Relaxed surfaces of Zr3O (R-3m)

Miller indices refer to the conventional cell with roughly a = 8.7 Å, c = 9.6 Å. A slab's termination, or an adsorbate's site, needn't be the most stable one. Unless it was free, the lattice is the bulk crystal's, which may come from another functional.

A (10-10) slab (15 O and 45 Zr atoms), relaxed in PBEsol:
60
Lattice="8.7406 0 0 0 9.5615 0 0 0 27.6159" pbc="T T F"
O 6.844 0.007 7.822
O 4.376 6.374 8.385
Zr 5.91 1.674 8.571
Zr 2.858 1.514 8.721
Zr 2.967 4.709 8.696
Zr 5.895 4.851 8.715
Zr 5.823 8.009 8.7
Zr 2.797 7.826 8.792
Zr 8.602 0.028 8.965
Zr 8.737 6.346 9.018
Zr 0.018 3.186 9.063
O 2.205 3.166 9.992
O 6.505 3.196 10
Zr 4.352 9.539 11.032
Zr 4.37 3.188 11.122
O 8.719 0.002 11.314
Zr 1.461 1.618 11.318
Zr 7.196 1.578 11.289
Zr 7.277 4.742 11.321
Zr 1.492 4.812 11.255
Zr 7.259 7.924 11.275
Zr 1.478 7.993 11.319
Zr 4.368 6.364 11.393
O 2.301 6.38 12.482
O 6.497 6.354 12.531
Zr 8.679 0.008 13.736
Zr 2.907 1.591 13.785
Zr 5.785 1.603 13.778
Zr 0.004 3.187 13.808
O 4.34 3.187 13.808
Zr 2.907 4.783 13.83
Zr 5.785 4.771 13.838
Zr 2.949 7.968 13.808
Zr 5.79 7.968 13.808
Zr 8.679 6.367 13.88
O 6.497 0.021 15.085
O 2.301 9.556 15.134
Zr 4.368 0.01 16.223
Zr 7.277 1.632 16.295
Zr 1.461 4.756 16.298
Zr 7.196 4.797 16.326
O 8.719 6.372 16.302
Zr 1.478 7.943 16.297
Zr 7.259 8.012 16.341
Zr 1.492 1.562 16.361
Zr 4.37 3.187 16.494
Zr 4.352 6.397 16.584
O 2.205 3.209 17.624
O 6.505 3.178 17.615
Zr 8.737 0.029 18.598
Zr 0.018 3.188 18.553
Zr 8.602 6.347 18.651
Zr 2.797 8.11 18.824
Zr 5.895 1.523 18.901
Zr 2.967 1.665 18.92
Zr 2.858 4.86 18.895
Zr 5.823 7.927 18.916
Zr 5.91 4.7 19.045
O 4.376 0 19.231
O 6.844 6.368 19.794

A (10-10) slab (15 O and 45 Zr atoms), relaxed in PBEsol with the first 24 atoms held:
60
Lattice="8.7406 0 0 0 9.5615 0 0 0 26.3691" pbc="T T F"
O 2.185 6.374 11.3
O 6.555 6.374 11.3
Zr 2.905 1.594 12.546
Zr 5.836 1.594 12.546
Zr 0 0 12.561
Zr 0 3.187 12.561
O 4.37 3.187 12.561
Zr 2.905 4.781 12.576
Zr 5.836 4.781 12.576
Zr 0 6.374 12.561
Zr 2.931 7.968 12.561
Zr 5.81 7.968 12.561
O 2.185 0 13.823
O 6.555 0 13.823
Zr 4.37 0 15.084
Zr 1.44 1.594 15.084
Zr 7.301 1.594 15.084
Zr 4.37 3.187 15.084
Zr 1.465 4.781 15.07
Zr 7.275 4.781 15.07
O 0 6.374 15.084
Zr 4.37 6.374 15.084
Zr 1.465 7.968 15.099
Zr 7.275 7.968 15.099
O 4.37 6.387 7.219
Zr 2.874 1.594 7.406
Zr 5.867 1.594 7.406
Zr 2.916 4.773 7.473
Zr 5.825 4.773 7.473
Zr 2.88 7.948 7.577
Zr 5.861 7.948 7.577
Zr 0 6.42 7.714
Zr 0 0.041 7.774
Zr 0 3.162 7.794
O 2.21 3.179 8.742
O 6.531 3.179 8.742
Zr 4.37 3.186 9.885
Zr 4.37 9.553 9.859
Zr 1.469 4.79 10.017
Zr 7.272 4.79 10.017
O 0 0.02 10.073
Zr 1.509 1.598 10.057
Zr 7.231 1.598 10.057
Zr 4.37 6.367 10.1
Zr 1.461 7.966 10.066
Zr 7.28 7.966 10.066
O 2.224 3.195 16.341
O 6.517 3.195 16.341
Zr 0 3.185 17.287
Zr 0 0.067 17.36
Zr 2.907 1.592 17.62
Zr 5.834 1.592 17.62
Zr 0 6.356 17.574
Zr 2.848 7.959 17.622
Zr 5.892 7.959 17.622
Zr 2.828 4.769 17.702
Zr 5.913 4.769 17.702
O 4.37 9.535 17.79
O 1.879 6.396 18.532
O 6.861 6.396 18.532

A (10-11) slab (6 O and 18 Zr atoms), relaxed in PBEsol with the first 8 atoms held:
24
Lattice="5.9686 0 0 -0.4314 5.953 0 0 0 25.8806" pbc="T T F"
Zr 4.267 2.436 11.445
Zr 2.121 4.432 11.445
Zr 1.271 1.366 12.446
Zr 4.267 0.285 13.435
O 5.106 2.281 13.435
Zr -0.024 4.277 13.435
O 1.906 5.257 13.435
Zr 2.972 3.196 14.424
O 5.197 2.888 7.542
O 2.505 5.392 7.542
Zr 4.599 0.802 7.581
Zr 0.468 4.645 7.581
Zr 3.423 3.68 8.603
Zr 2.599 0.572 9.484
Zr 0.383 2.633 9.484
O 2.362 2.54 10.4
Zr 5.128 5.513 10.378
Zr 2.152 0.133 15.404
Zr -0.023 2.156 15.404
O 1.934 2.079 16.379
Zr 4.667 5.018 16.459
Zr 3.869 1.923 17.367
Zr 1.639 3.998 17.367
Zr 0.93 0.999 18.067

A (01-12) slab (9 O and 27 Zr atoms), relaxed in PBEsol with the first 16 atoms held:
36
Lattice="5.9686 0 0 0 8.7406 0 0 0 27.1263" pbc="T T F"
Zr 5.106 0 11.542
Zr 2.121 1.44 11.542
O 5.106 4.37 11.542
Zr 2.121 7.301 11.542
Zr 5.944 2.905 12.897
Zr 2.972 4.37 12.889
Zr 5.944 5.836 12.897
O 1.906 2.185 13.563
O 1.906 6.555 13.563
Zr 0.839 0 14.237
Zr 3.836 1.465 14.229
Zr 3.836 7.275 14.229
O 4.674 0 15.584
Zr 1.69 2.931 15.584
Zr 4.674 4.37 15.584
Zr 1.69 5.81 15.584
Zr 2.682 2.945 7.533
Zr 2.682 5.795 7.533
Zr 5.716 4.37 7.687
Zr 0.39 1.509 8.793
Zr 0.39 7.231 8.793
Zr 3.284 0 9.011
O 2.38 2.128 9.487
O 2.38 6.613 9.487
Zr 4.303 2.891 10.2
Zr 1.32 4.37 10.162
Zr 4.303 5.849 10.2
Zr 2.63 0 16.832
Zr 5.586 1.528 16.854
Zr 5.586 7.213 16.854
O 1.402 2.279 17.74
O 1.402 6.461 17.74
Zr 0.394 4.37 18.138
Zr 3.388 3.013 18.209
Zr 3.388 5.727 18.209
O 4.627 4.37 19.284

A (11-23) slab (12 O and 36 Zr atoms), relaxed in PBEsol with the first 22 atoms held:
48
Lattice="5.9686 0 0 0.4314 13.7198 0 0 0 25.3005" pbc="T T F"
Zr 2.553 1.61 10.939
Zr 4.699 6.161 10.923
Zr 0.839 10.729 10.939
Zr 5.537 2.985 11.363
Zr 1.702 7.559 11.363
O 2.769 9.845 11.363
Zr 3.835 12.132 11.363
Zr 2.553 4.361 11.787
Zr 4.699 8.961 11.787
Zr 0.839 13.53 11.802
O 2.337 0.302 12.65
O 5.537 7.162 12.65
Zr 4.267 0.794 13.499
Zr 0.407 5.362 13.514
Zr 2.553 9.962 13.514
Zr 1.271 2.192 13.938
O 2.337 4.478 13.938
Zr 3.404 6.765 13.938
Zr 5.537 11.338 13.938
Zr 4.267 3.594 14.362
Zr 0.407 8.163 14.377
Zr 2.553 12.714 14.362
O 5.677 3.947 7.824
Zr 3.061 7.06 8.408
Zr 5.172 11.409 8.394
Zr 0.844 2.36 8.464
O 2.601 1.177 8.676
Zr 3.926 4.021 8.877
Zr 6.078 8.393 8.919
Zr 2.066 12.92 9.004
Zr 0.831 5.25 9.11
Zr 4.551 0.555 9.244
Zr 2.952 9.791 9.202
O 2.752 5.68 10.051
O 5.915 12.511 10.082
O 5.122 1.773 15.237
O 2.318 8.679 15.275
Zr 0.446 13.631 16.042
Zr 2.192 4.535 16.129
Zr 4.285 9.102 16.113
Zr 1.317 10.497 16.307
Zr 3.077 1.607 16.429
Zr 5.038 6.029 16.362
O 2.138 12.481 16.628
Zr 4.164 11.846 16.738
Zr 6.04 2.818 16.89
Zr 2.032 7.339 16.913
O 1.965 2.897 17.575

A (22-43) slab (18 O and 54 Zr atoms), relaxed in PBEsol:
72
Lattice="8.1301 0 0 3.4316 14.3916 0 0 0 24.626" pbc="T T F"
Zr 2.33 0.815 7.529
Zr 8.78 5.553 7.499
Zr 7.347 10.259 7.519
O 5.262 9.684 7.639
O 3.384 2.539 7.904
Zr 4.753 4.15 8.05
O 9.234 9.536 7.95
Zr 4.489 11.958 8.031
Zr 9.774 13.813 8.047
Zr 7.577 2.465 8.08
Zr 5.939 7.434 8.061
Zr 3.201 9.089 8.121
Zr 3.171 6.368 9.21
Zr 4.791 1.567 9.278
Zr 8.612 7.981 9.349
Zr 9.74 11.162 9.309
Zr 1.983 3.487 9.358
O 5.253 5.81 9.371
O 11.151 12.836 9.385
Zr 7.031 12.914 9.386
O 9.235 5.703 9.588
Zr 0.732 0.236 9.878
Zr 7.204 5.024 9.911
Zr 5.767 9.905 9.895
Zr 7.248 2.357 11.132
Zr 5.566 7.171 11.114
Zr 4.022 11.915 11.101
O 5.207 1.675 11.4
Zr 2.762 8.851 11.445
Zr 4.321 3.968 11.509
Zr 9.263 13.748 11.497
O 1.039 1.508 11.636
O 6.707 8.959 11.616
Zr 1.586 5.842 11.692
Zr 8.168 10.586 11.695
Zr 3.142 1.035 11.771
Zr 1.494 3.186 12.931
Zr 8.076 7.929 12.934
Zr 6.519 12.737 12.855
O 2.954 4.812 13.01
O 8.622 12.263 12.99
Zr 0.398 0.024 13.129
Zr 5.341 9.804 13.117
Zr 6.899 4.92 13.181
O 4.455 12.097 13.226
Zr 5.64 1.856 13.524
Zr 4.096 6.6 13.512
Zr 10.544 11.414 13.494
Zr 3.895 3.867 14.731
Zr 2.457 8.748 14.715
Zr 8.929 13.536 14.748
O 8.557 8.068 15.038
Zr 2.631 0.857 15.24
O 6.641 0.935 15.241
Zr 8.051 2.61 15.317
Zr 9.18 5.79 15.277
O 4.408 7.961 15.255
Zr 7.678 10.284 15.268
Zr 4.87 12.205 15.348
Zr 6.491 7.403 15.416
Zr 6.46 4.683 16.505
Zr 10.214 11.306 16.546
Zr 5.173 1.814 16.595
Zr 3.722 6.337 16.565
Zr 4.908 9.622 16.576
Zr 11.45 14.35 16.579
O 8.558 4.236 16.676
O 6.278 11.233 16.722
O 4.399 4.087 16.987
Zr 2.315 3.513 17.107
Zr 9.011 8.218 17.127
Zr 7.332 12.956 17.097

A (12-32) slab (15 O and 45 Zr atoms), relaxed in PBEsol with the first 21 atoms held:
60
Lattice="8.1301 0 0 -0.6334 10.5651 0 0 0 26.4805" pbc="T T F"
O 0.449 10.143 11.197
O 4.514 10.143 11.197
Zr 4.057 6.005 11.601
Zr 1.232 7.779 11.606
Zr 6.547 9.526 11.616
Zr 5.605 1.291 12.439
Zr 2.798 3.052 12.424
O 6.863 3.052 12.424
Zr -0.008 4.814 12.41
Zr 1.54 0.1 13.247
Zr 6.547 7.144 13.233
Zr 3.731 8.89 13.243
O 0.449 6.527 13.652
O 4.514 6.527 13.652
Zr -0.008 2.389 14.056
Zr 5.297 4.164 14.061
Zr 2.482 5.91 14.071
Zr 4.057 1.198 14.865
Zr 0.906 8.24 14.894
O 2.165 10.002 14.879
Zr 6.23 10.002 14.879
Zr 0.511 1.4 7.611
Zr 5.751 8.491 7.605
O 6.684 10.337 7.671
Zr 2.758 10.181 7.861
Zr 1.465 7.232 8.304
Zr 7.141 3.845 8.385
O 5.03 3.618 8.505
Zr 4.305 5.623 8.604
O 1.015 3.039 8.861
Zr 3.188 2.6 8.986
Zr 0.102 9.625 9.143
Zr 6.012 0.599 9.25
O 2.784 6.655 9.921
Zr 6.93 6.679 9.869
Zr 1.527 4.858 9.972
Zr 4.017 8.432 9.974
Zr 0.259 1.962 10.745
Zr 5.613 3.732 10.747
Zr 3.125 0.279 10.803
Zr 2.49 3.524 15.724
Zr 4.962 6.978 15.691
Zr 7.771 5.204 15.824
O 0.45 2.948 16.127
O 4.483 2.843 16.264
Zr 6.554 2.278 16.532
Zr 3.365 9.289 16.526
Zr 1.199 0.6 16.605
O 6.228 6.361 17.335
Zr 7.47 8.156 17.257
Zr 4.927 4.625 17.464
Zr 2.056 6.372 17.462
Zr 3.821 1.471 17.895
Zr 0.928 3.379 18.182
Zr 5.936 10.431 18.157
O -0.11 9.956 18.339
Zr 4.717 7.576 18.654
O 3.861 9.938 18.682
Zr 7.511 5.805 18.938
Zr 1.776 9.364 18.884
